Relaxed structures: amorphous Y0.7In0.3O1.5 on 4H-SiC

The learned potential PET-MAD made the insulator by melting and quenching. DFT then relaxed each cell, the stacks only partly.

A periodic stack with two interfaces, and hydrogen caps where the channel is cut (C120H24In12O72Si120Y28), relaxed in r2SCAN:
376
Lattice="9.2284 5.328 0 -9.2284 5.328 0 0 0 46.7516" pbc="T T T"
Si -3.08 5.327 0.019
Si 4.582 2.67 0.054
Si -1.528 8.011 0.079
C 0.001 1.76 0.585
C -4.606 4.406 0.615
C -1.548 4.43 0.619
C 1.522 4.436 0.598
C 4.597 4.438 0.633
C -6.183 7.085 0.612
C -3.089 7.1 0.637
C -0.003 7.094 0.633
C 3.061 7.087 0.554
C 6.154 7.08 0.617
C 1.526 9.743 0.588
C -1.522 9.773 0.659
Si 0.002 1.774 2.485
Si 3.064 1.776 2.498
Si -4.613 4.433 2.503
Si -1.538 4.441 2.503
Si 1.537 4.443 2.486
Si 4.609 4.447 2.506
Si 7.698 4.449 2.518
Si -3.078 7.104 2.522
Si 0.008 7.106 2.503
Si 3.071 7.104 2.47
Si 6.153 7.102 2.498
Si 1.533 9.764 2.479
C -1.538 0.888 3.142
C 1.538 0.888 3.142
C -6.152 3.552 3.142
C -3.076 3.552 3.142
C 0 3.552 3.142
C 3.076 3.552 3.142
C 6.152 3.552 3.142
C -4.614 6.216 3.142
C -1.538 6.216 3.142
C 1.538 6.216 3.142
C 4.614 6.216 3.142
C 0 8.88 3.142
Si -1.538 0.888 5.036
Si 1.538 0.888 5.036
Si -6.152 3.552 5.036
Si -3.076 3.552 5.036
Si 0 3.552 5.036
Si 3.076 3.552 5.036
Si 6.152 3.552 5.036
Si -4.614 6.216 5.036
Si -1.538 6.216 5.036
Si 1.538 6.216 5.036
Si 4.614 6.216 5.036
Si 0 8.88 5.036
C -3.076 1.776 5.666
C 0 1.776 5.666
C 3.076 1.776 5.666
C -7.69 4.44 5.666
C -4.614 4.44 5.666
C -1.538 4.44 5.666
C 1.538 4.44 5.666
C 4.614 4.44 5.666
C 7.69 4.44 5.666
C -3.076 7.104 5.666
C 0 7.104 5.666
C 3.076 7.104 5.666
Si -3.076 1.776 7.554
Si 0 1.776 7.554
Si 3.076 1.776 7.554
Si -7.69 4.44 7.554
Si -4.614 4.44 7.554
Si -1.538 4.44 7.554
Si 1.538 4.44 7.554
Si 4.614 4.44 7.554
Si 7.69 4.44 7.554
Si -3.076 7.104 7.554
Si 0 7.104 7.554
Si 3.076 7.104 7.554
C 0 0 8.178
C -4.614 2.664 8.178
C -1.538 2.664 8.178
C 1.538 2.664 8.178
C 4.614 2.664 8.178
C -6.152 5.328 8.178
C -3.076 5.328 8.178
C 0 5.328 8.178
C 3.076 5.328 8.178
C 6.152 5.328 8.178
C -1.538 7.992 8.178
C 1.538 7.992 8.178
Si 0 0 10.071
Si -4.614 2.664 10.071
Si -1.538 2.664 10.071
Si 1.538 2.664 10.071
Si 4.614 2.664 10.071
Si -6.152 5.328 10.071
Si -3.076 5.328 10.071
Si 0 5.328 10.071
Si 3.076 5.328 10.071
Si 6.152 5.328 10.071
Si -1.538 7.992 10.071
Si 1.538 7.992 10.071
C -3.076 1.776 10.702
C 0 1.776 10.702
C 3.076 1.776 10.702
C -7.69 4.44 10.702
C -4.614 4.44 10.702
C -1.538 4.44 10.702
C 1.538 4.44 10.702
C 4.614 4.44 10.702
C 7.69 4.44 10.702
C -3.076 7.104 10.702
C 0 7.104 10.702
C 3.076 7.104 10.702
H -3.076 1.776 11.772
H 0 1.776 11.772
H 3.076 1.776 11.772
H -7.69 4.44 11.772
H -4.614 4.44 11.772
H -1.538 4.44 11.772
H 1.538 4.44 11.772
H 4.614 4.44 11.772
H 7.69 4.44 11.772
H -3.076 7.104 11.772
H 0 7.104 11.772
H 3.076 7.104 11.772
H -3.076 1.776 15.632
H 0 1.776 15.632
H 3.076 1.776 15.632
H -7.69 4.44 15.632
H -4.614 4.44 15.632
H -1.538 4.44 15.632
H 1.538 4.44 15.632
H 4.614 4.44 15.632
H 7.69 4.44 15.632
H -3.076 7.104 15.632
H 0 7.104 15.632
H 3.076 7.104 15.632
C -3.076 1.776 16.702
C 0 1.776 16.702
C 3.076 1.776 16.702
C -7.69 4.44 16.702
C -4.614 4.44 16.702
C -1.538 4.44 16.702
C 1.538 4.44 16.702
C 4.614 4.44 16.702
C 7.69 4.44 16.702
C -3.076 7.104 16.702
C 0 7.104 16.702
C 3.076 7.104 16.702
Si 0 0 17.333
Si -4.614 2.664 17.333
Si -1.538 2.664 17.333
Si 1.538 2.664 17.333
Si 4.614 2.664 17.333
Si -6.152 5.328 17.333
Si -3.076 5.328 17.333
Si 0 5.328 17.333
Si 3.076 5.328 17.333
Si 6.152 5.328 17.333
Si -1.538 7.992 17.333
Si 1.538 7.992 17.333
C 0 0 19.227
C -4.614 2.664 19.227
C -1.538 2.664 19.227
C 1.538 2.664 19.227
C 4.614 2.664 19.227
C -6.152 5.328 19.227
C -3.076 5.328 19.227
C 0 5.328 19.227
C 3.076 5.328 19.227
C 6.152 5.328 19.227
C -1.538 7.992 19.227
C 1.538 7.992 19.227
Si -3.076 1.776 19.85
Si 0 1.776 19.85
Si 3.076 1.776 19.85
Si -7.69 4.44 19.85
Si -4.614 4.44 19.85
Si -1.538 4.44 19.85
Si 1.538 4.44 19.85
Si 4.614 4.44 19.85
Si 7.69 4.44 19.85
Si -3.076 7.104 19.85
Si 0 7.104 19.85
Si 3.076 7.104 19.85
C -3.076 1.776 21.738
C 0 1.776 21.738
C 3.076 1.776 21.738
C -7.69 4.44 21.738
C -4.614 4.44 21.738
C -1.538 4.44 21.738
C 1.538 4.44 21.738
C 4.614 4.44 21.738
C 7.69 4.44 21.738
C -3.076 7.104 21.738
C 0 7.104 21.738
C 3.076 7.104 21.738
Si -1.538 0.888 22.369
Si 1.538 0.888 22.369
Si -6.152 3.552 22.369
Si -3.076 3.552 22.369
Si 0 3.552 22.369
Si 3.076 3.552 22.369
Si 6.152 3.552 22.369
Si -4.614 6.216 22.369
Si -1.538 6.216 22.369
Si 1.538 6.216 22.369
Si 4.614 6.216 22.369
Si 0 8.88 22.369
C -1.538 0.888 24.262
C 1.538 0.888 24.262
C -6.152 3.552 24.262
C -3.076 3.552 24.262
C 0 3.552 24.262
C 3.076 3.552 24.262
C 6.152 3.552 24.262
C -4.614 6.216 24.262
C -1.538 6.216 24.262
C 1.538 6.216 24.262
C 4.614 6.216 24.262
C 0 8.88 24.262
Si -3.076 1.779 24.888
Si 0 1.772 24.905
Si 3.068 1.78 24.891
Si -7.689 4.446 24.933
Si -1.534 4.445 24.903
Si 1.541 4.443 24.916
Si 4.609 4.448 24.895
Si 7.693 4.445 24.912
Si -4.609 4.454 24.9
Si -3.08 7.108 24.914
Si 0.003 7.118 24.923
Si 3.074 7.113 24.918
C -3.076 1.782 26.755
C -0.01 1.76 26.789
C 3.042 1.786 26.75
C -1.514 4.449 26.78
C 1.546 4.45 26.81
C 7.684 4.448 26.802
C -7.679 4.458 26.849
C -4.592 4.479 26.77
C 4.595 4.458 26.767
C -3.097 7.117 26.808
C 0.006 7.146 26.819
C 3.084 7.134 26.814
Si -4.578 2.722 27.401
Si -1.543 2.668 27.388
Si 1.507 2.666 27.436
Si 4.549 2.685 27.39
Si -3.038 5.341 27.442
Si 6.13 5.345 27.388
Si -6.115 5.372 27.438
Si 0.017 5.378 27.447
Si 3.078 5.367 27.448
Si 9.214 5.33 27.49
Si -1.565 8.009 27.452
Si 1.561 8.024 27.513
O -1.546 2.621 29.017
O 4.372 2.734 28.997
O -4.48 2.829 28.998
O 6.066 5.303 29.022
O 0.053 5.456 29.049
O 1.411 2.601 29.075
O -2.862 5.3 29.068
O -6.024 5.471 29.063
O 3.08 5.458 29.098
O -1.639 8.039 29.095
O 1.617 8.04 29.176
O -0.043 10.611 29.15
Y 5.786 3.468 30.384
In 2.48 3.88 30.384
Y -0.928 4.188 30.45
In 7.238 6.365 30.381
In -4.267 5.303 30.535
Y 3.543 7.311 30.456
Y -7.596 5.914 30.554
Y -0.081 8.264 30.603
O -5.774 4.183 31.34
O 7.538 4.402 31.364
O 2.536 2.144 31.593
O 0.938 4.598 31.581
O 5.539 7.052 31.596
O -0.825 2.115 31.727
O 4.227 4.447 31.67
O -3.822 7.071 31.726
O -2.62 4.579 31.887
O 0.919 9.814 32.264
O -0.576 7.067 32.401
O 2.642 7.086 32.629
Y 3.84 2.734 33.157
Y -2.257 2.829 33.219
In 4.602 6.013 33.192
Y -6.286 3.913 33.348
Y 0.994 5.757 33.33
Y -2.416 6.363 33.316
In -0.915 10.029 33.264
O 6.653 5.763 34.041
O -5.561 5.876 33.971
O -4.343 2.849 34.18
O -1.241 4.709 34.327
O 3.269 4.781 34.345
O -3.627 7.79 34.631
O -0.808 9.069 35.077
O 0.84 6.11 35.624
In -5.251 6.548 35.866
Y 6.332 4.366 36.005
Y -3.869 2.927 36.278
Y 2.979 6.006 36.278
In -0.57 4.64 36.431
O 2.013 1.616 36.478
O -1.712 2.834 36.468
O 5.127 6.141 36.464
O 2.666 8.254 36.577
Y 0.294 8.081 36.659
O -4.47 4.956 37.106
O -4.434 8.023 37.27
O -1.111 6.461 37.561
Y -0.286 1.419 37.729
O 7.797 4.8 37.696
O 0.444 3.567 38.035
Y 2.629 2.955 38.143
O 2.836 5.134 38.161
Y -3.263 6.493 38.287
Y -6.416 4.227 38.567
O 0.863 8.426 38.773
O -7.566 6.183 39.085
O -1.313 1.766 39.744
Y -0.362 6.928 39.733
O -4.843 5.966 39.791
O -2.369 7.814 39.901
O 3.82 8.064 39.921
O -1.885 4.891 40.005
Y 7.326 4.788 40.133
O 2.485 3.399 40.349
Y 3.185 5.671 40.253
Y 0.05 3.695 40.36
O 5.417 5.682 40.533
Y -3.234 2.507 40.663
O 0.947 5.686 40.841
In -6.475 6.723 40.899
Y -3.178 6.091 41.358
O 8.308 4.838 42.124
In 3.022 8.625 42.055
O -4.04 4.142 42.194
O 3.088 6.414 42.434
O 1.617 1.073 42.549
O -0.041 3.496 42.517
O -4.725 7.128 42.597
O -1.592 7.077 42.633
O -2.727 1.876 42.739
Y -0.501 1.468 43.356
Y 1.236 5.016 43.506
Y -0.175 8.764 43.66
Y 4.807 6.034 43.765
In -3.022 3.613 43.97
In -6.26 6.902 44.045
In -3.079 7.274 44.089
O 1.502 2.731 45.025
O 3.057 5.253 45.023
O 1.374 7.958 45.008
O -0.05 10.611 45.028
O -1.516 2.668 45.101
O -6.078 5.213 45.121
O 6.166 5.195 45.133
O -3.076 5.383 45.101
O -0.041 5.366 45.093
O 4.702 7.871 45.056
O 4.533 2.645 45.162
O -1.558 8.084 45.205
Si 1.514 7.983 46.62
Si -1.535 2.655 46.733
Si 1.514 2.682 46.682
Si -6.153 5.287 46.724
Si -0.019 5.341 46.701
Si 3.057 5.304 46.667
Si 6.168 5.291 46.739
Si 4.616 7.959 46.712
Si -0.002 10.644 46.67

A periodic stack with two interfaces, and hydrogen caps where the channel is cut (C120H24In12O72Si120Y28), relaxed in r2SCAN:
376
Lattice="9.2284 5.328 0 -9.2284 5.328 0 0 0 46.656" pbc="T T T"
Si -1.577 2.621 0.014
Si 3.018 5.354 0.006
Si 4.599 7.986 0
C -0.023 1.752 0.633
C 3.059 1.771 0.596
C -4.638 4.445 0.605
C -1.56 4.416 0.591
C 1.486 4.439 0.64
C 7.672 4.433 0.561
C -3.1 7.101 0.566
C -0.015 7.097 0.556
C 1.523 9.772 0.561
C 4.565 4.439 0.65
C 3.044 7.11 0.657
C 6.123 7.075 0.668
Si -0.002 1.773 2.501
Si 3.075 1.778 2.483
Si -7.691 4.447 2.47
Si -1.539 4.441 2.487
Si 1.527 4.446 2.503
Si 4.605 4.444 2.511
Si 7.691 4.444 2.474
Si -4.62 4.45 2.487
Si -3.081 7.108 2.475
Si 0 7.106 2.471
Si 3.071 7.112 2.511
Si 6.147 7.102 2.521
C -1.538 0.888 3.142
C 1.538 0.888 3.142
C -6.152 3.552 3.142
C -3.076 3.552 3.142
C 0 3.552 3.142
C 3.076 3.552 3.142
C 6.152 3.552 3.142
C -4.614 6.216 3.142
C -1.538 6.216 3.142
C 1.538 6.216 3.142
C 4.614 6.216 3.142
C 0 8.88 3.142
Si -1.538 0.888 5.036
Si 1.538 0.888 5.036
Si -6.152 3.552 5.036
Si -3.076 3.552 5.036
Si 0 3.552 5.036
Si 3.076 3.552 5.036
Si 6.152 3.552 5.036
Si -4.614 6.216 5.036
Si -1.538 6.216 5.036
Si 1.538 6.216 5.036
Si 4.614 6.216 5.036
Si 0 8.88 5.036
C -3.076 1.776 5.666
C 0 1.776 5.666
C 3.076 1.776 5.666
C -7.69 4.44 5.666
C -4.614 4.44 5.666
C -1.538 4.44 5.666
C 1.538 4.44 5.666
C 4.614 4.44 5.666
C 7.69 4.44 5.666
C -3.076 7.104 5.666
C 0 7.104 5.666
C 3.076 7.104 5.666
Si -3.076 1.776 7.554
Si 0 1.776 7.554
Si 3.076 1.776 7.554
Si -7.69 4.44 7.554
Si -4.614 4.44 7.554
Si -1.538 4.44 7.554
Si 1.538 4.44 7.554
Si 4.614 4.44 7.554
Si 7.69 4.44 7.554
Si -3.076 7.104 7.554
Si 0 7.104 7.554
Si 3.076 7.104 7.554
C 0 0 8.178
C -4.614 2.664 8.178
C -1.538 2.664 8.178
C 1.538 2.664 8.178
C 4.614 2.664 8.178
C -6.152 5.328 8.178
C -3.076 5.328 8.178
C 0 5.328 8.178
C 3.076 5.328 8.178
C 6.152 5.328 8.178
C -1.538 7.992 8.178
C 1.538 7.992 8.178
Si 0 0 10.071
Si -4.614 2.664 10.071
Si -1.538 2.664 10.071
Si 1.538 2.664 10.071
Si 4.614 2.664 10.071
Si -6.152 5.328 10.071
Si -3.076 5.328 10.071
Si 0 5.328 10.071
Si 3.076 5.328 10.071
Si 6.152 5.328 10.071
Si -1.538 7.992 10.071
Si 1.538 7.992 10.071
C -3.076 1.776 10.702
C 0 1.776 10.702
C 3.076 1.776 10.702
C -7.69 4.44 10.702
C -4.614 4.44 10.702
C -1.538 4.44 10.702
C 1.538 4.44 10.702
C 4.614 4.44 10.702
C 7.69 4.44 10.702
C -3.076 7.104 10.702
C 0 7.104 10.702
C 3.076 7.104 10.702
H -3.076 1.776 11.772
H 0 1.776 11.772
H 3.076 1.776 11.772
H -7.69 4.44 11.772
H -4.614 4.44 11.772
H -1.538 4.44 11.772
H 1.538 4.44 11.772
H 4.614 4.44 11.772
H 7.69 4.44 11.772
H -3.076 7.104 11.772
H 0 7.104 11.772
H 3.076 7.104 11.772
H -3.076 1.776 15.632
H 0 1.776 15.632
H 3.076 1.776 15.632
H -7.69 4.44 15.632
H -4.614 4.44 15.632
H -1.538 4.44 15.632
H 1.538 4.44 15.632
H 4.614 4.44 15.632
H 7.69 4.44 15.632
H -3.076 7.104 15.632
H 0 7.104 15.632
H 3.076 7.104 15.632
C -3.076 1.776 16.702
C 0 1.776 16.702
C 3.076 1.776 16.702
C -7.69 4.44 16.702
C -4.614 4.44 16.702
C -1.538 4.44 16.702
C 1.538 4.44 16.702
C 4.614 4.44 16.702
C 7.69 4.44 16.702
C -3.076 7.104 16.702
C 0 7.104 16.702
C 3.076 7.104 16.702
Si 0 0 17.333
Si -4.614 2.664 17.333
Si -1.538 2.664 17.333
Si 1.538 2.664 17.333
Si 4.614 2.664 17.333
Si -6.152 5.328 17.333
Si -3.076 5.328 17.333
Si 0 5.328 17.333
Si 3.076 5.328 17.333
Si 6.152 5.328 17.333
Si -1.538 7.992 17.333
Si 1.538 7.992 17.333
C 0 0 19.227
C -4.614 2.664 19.227
C -1.538 2.664 19.227
C 1.538 2.664 19.227
C 4.614 2.664 19.227
C -6.152 5.328 19.227
C -3.076 5.328 19.227
C 0 5.328 19.227
C 3.076 5.328 19.227
C 6.152 5.328 19.227
C -1.538 7.992 19.227
C 1.538 7.992 19.227
Si -3.076 1.776 19.85
Si 0 1.776 19.85
Si 3.076 1.776 19.85
Si -7.69 4.44 19.85
Si -4.614 4.44 19.85
Si -1.538 4.44 19.85
Si 1.538 4.44 19.85
Si 4.614 4.44 19.85
Si 7.69 4.44 19.85
Si -3.076 7.104 19.85
Si 0 7.104 19.85
Si 3.076 7.104 19.85
C -3.076 1.776 21.738
C 0 1.776 21.738
C 3.076 1.776 21.738
C -7.69 4.44 21.738
C -4.614 4.44 21.738
C -1.538 4.44 21.738
C 1.538 4.44 21.738
C 4.614 4.44 21.738
C 7.69 4.44 21.738
C -3.076 7.104 21.738
C 0 7.104 21.738
C 3.076 7.104 21.738
Si -1.538 0.888 22.369
Si 1.538 0.888 22.369
Si -6.152 3.552 22.369
Si -3.076 3.552 22.369
Si 0 3.552 22.369
Si 3.076 3.552 22.369
Si 6.152 3.552 22.369
Si -4.614 6.216 22.369
Si -1.538 6.216 22.369
Si 1.538 6.216 22.369
Si 4.614 6.216 22.369
Si 0 8.88 22.369
C -1.538 0.888 24.262
C 1.538 0.888 24.262
C -6.152 3.552 24.262
C -3.076 3.552 24.262
C 0 3.552 24.262
C 3.076 3.552 24.262
C 6.152 3.552 24.262
C -4.614 6.216 24.262
C -1.538 6.216 24.262
C 1.538 6.216 24.262
C 4.614 6.216 24.262
C 0 8.88 24.262
Si -3.069 1.779 24.919
Si 0.004 1.773 24.9
Si 3.082 1.781 24.89
Si -7.685 4.444 24.887
Si -4.609 4.442 24.919
Si -1.533 4.443 24.927
Si 1.538 4.448 24.906
Si 4.618 4.445 24.927
Si -3.076 7.11 24.915
Si 0.003 7.112 24.916
Si 3.088 7.104 24.909
Si -1.536 9.767 24.907
C -7.652 4.439 26.746
C -3.032 1.777 26.814
C 0.037 1.75 26.776
C -4.589 4.444 26.826
C -1.512 4.442 26.837
C 1.546 4.449 26.782
C 4.638 4.445 26.827
C -6.127 7.113 26.759
C -3.068 7.113 26.807
C 0.026 7.127 26.811
C 3.125 7.096 26.791
C -1.515 9.753 26.783
Si -1.464 2.645 27.446
Si 1.567 2.67 27.377
Si -6.147 5.357 27.398
Si 1.605 8.013 27.394
Si 0.041 10.621 27.425
Si -4.567 2.663 27.463
Si 4.611 2.675 27.454
Si 3.078 5.33 27.474
Si 6.211 5.327 27.467
Si -3.05 5.359 27.471
Si 0.033 5.363 27.469
Si -1.531 8.003 27.459
O 1.617 2.684 28.992
O -6.187 5.4 29.036
O 1.739 8.064 29.015
O 0.078 10.487 29.025
O -1.336 2.593 29.088
O -4.503 2.67 29.123
O 3.036 5.313 29.093
O 6.302 5.327 29.089
O -3.027 5.418 29.119
O 0.08 5.465 29.096
O -4.675 7.943 29.104
O -1.594 7.932 29.108
In 2.853 1.691 30.414
Y -2.659 3.62 30.434
Y 0.19 7.432 30.438
Y -6.097 3.711 30.464
Y 4.678 5.721 30.465
Y -3.192 7.236 30.526
Y 1.024 4.104 30.605
Y -0.86 0.731 30.671
O -2.661 1.701 31.371
O -4.787 5.66 31.436
O 0.929 1.77 31.472
O 3.105 3.516 31.536
O -0.986 4.161 31.64
O 1.411 8.797 31.704
O 1.159 5.934 31.785
O 4.013 7.398 31.825
O -1.533 7.353 31.993
O 5.706 4.522 32.153
In 2.296 7.305 33.038
In -0.672 5.587 33.117
O 8.206 5.575 33.247
In 4.082 3.876 33.35
Y 6.078 6.383 33.374
Y 0.634 1.762 33.731
Y -4.659 5.601 33.667
O -3.954 7.634 33.876
Y -1.763 8.739 33.897
O -2.472 5.166 34.224
O -6.75 6.072 34.182
O 0.484 7.097 34.199
O 3.384 5.677 34.28
O -5.725 3.518 34.446
O 0.293 3.919 34.652
O 6.088 4.713 35.139
O -2.68 2.187 35.207
Y -7.558 4.435 35.629
Y 1.415 5.675 35.716
O 0.474 1.104 35.896
Y -1.604 4.104 35.927
In 4.434 7.712 35.896
O -0.447 9.151 35.932
Y 7.629 5.785 36.489
O 2.367 7.476 36.749
O -0.54 5.911 36.841
O -3.696 4.083 37.009
Y 4.826 4.192 37.12
O -5.288 7.533 37.073
O 2.446 4.513 37.311
Y 1.671 2.231 37.396
O 4.996 6.477 37.463
O -6.8 5.167 37.574
In -4.766 5.688 37.649
O -1.098 2.315 37.814
Y -0.54 7.856 37.816
O 6.898 4.093 37.954
In -3.061 2.815 38.698
Y 3.009 6.475 38.696
O 1.327 7.893 39.383
O 4.361 4.378 39.501
O 1.653 1.792 39.558
O -4.704 5.866 39.715
O 4.158 8.147 39.67
O -1.485 7.463 39.819
Y -6.724 4.546 39.889
O 6.586 6.52 40.015
O -1.987 4.003 40.078
Y 6.567 4.241 40.23
Y -0.496 1.692 40.298
O -0.344 10.105 40.387
Y 3.604 2.562 40.518
In -2.645 5.877 40.639
In 0.131 8.111 41.142
In 5.203 7.192 41.446
O -3.613 7.723 41.546
O -6.789 4.922 42.02
O 6.103 5.295 42.356
O 3.454 6.69 42.428
O -0.513 1.952 42.516
O 2.911 2.976 42.471
O -3.689 3.567 42.577
O -1.648 5.956 42.566
Y 1.697 1.335 43.458
Y -5.829 3.419 43.532
Y -1.733 3.964 43.474
Y 4.045 4.753 43.487
Y -3.265 7.084 43.675
In 7.499 5.991 43.8
In 0.096 7.06 43.752
O -0.014 0.065 44.893
O -6.192 5.349 44.897
O -3.067 5.285 44.949
O -0.145 5.308 44.916
O -1.568 7.928 44.9
O 1.585 8.009 44.938
O 1.447 2.675 45.044
O 4.581 2.8 44.971
O 5.97 5.263 45.025
O -1.654 2.482 45.054
O 2.904 5.372 45.08
O 4.594 7.952 45.076
Si -0.014 0.016 46.545
Si -6.166 5.348 46.538
Si 1.501 2.687 46.628
Si 4.566 2.707 46.601
Si -3.102 5.31 46.585
Si -0.027 5.314 46.559
Si 6.081 5.324 46.644
Si -1.558 7.995 46.564
Si 1.546 8.001 46.582
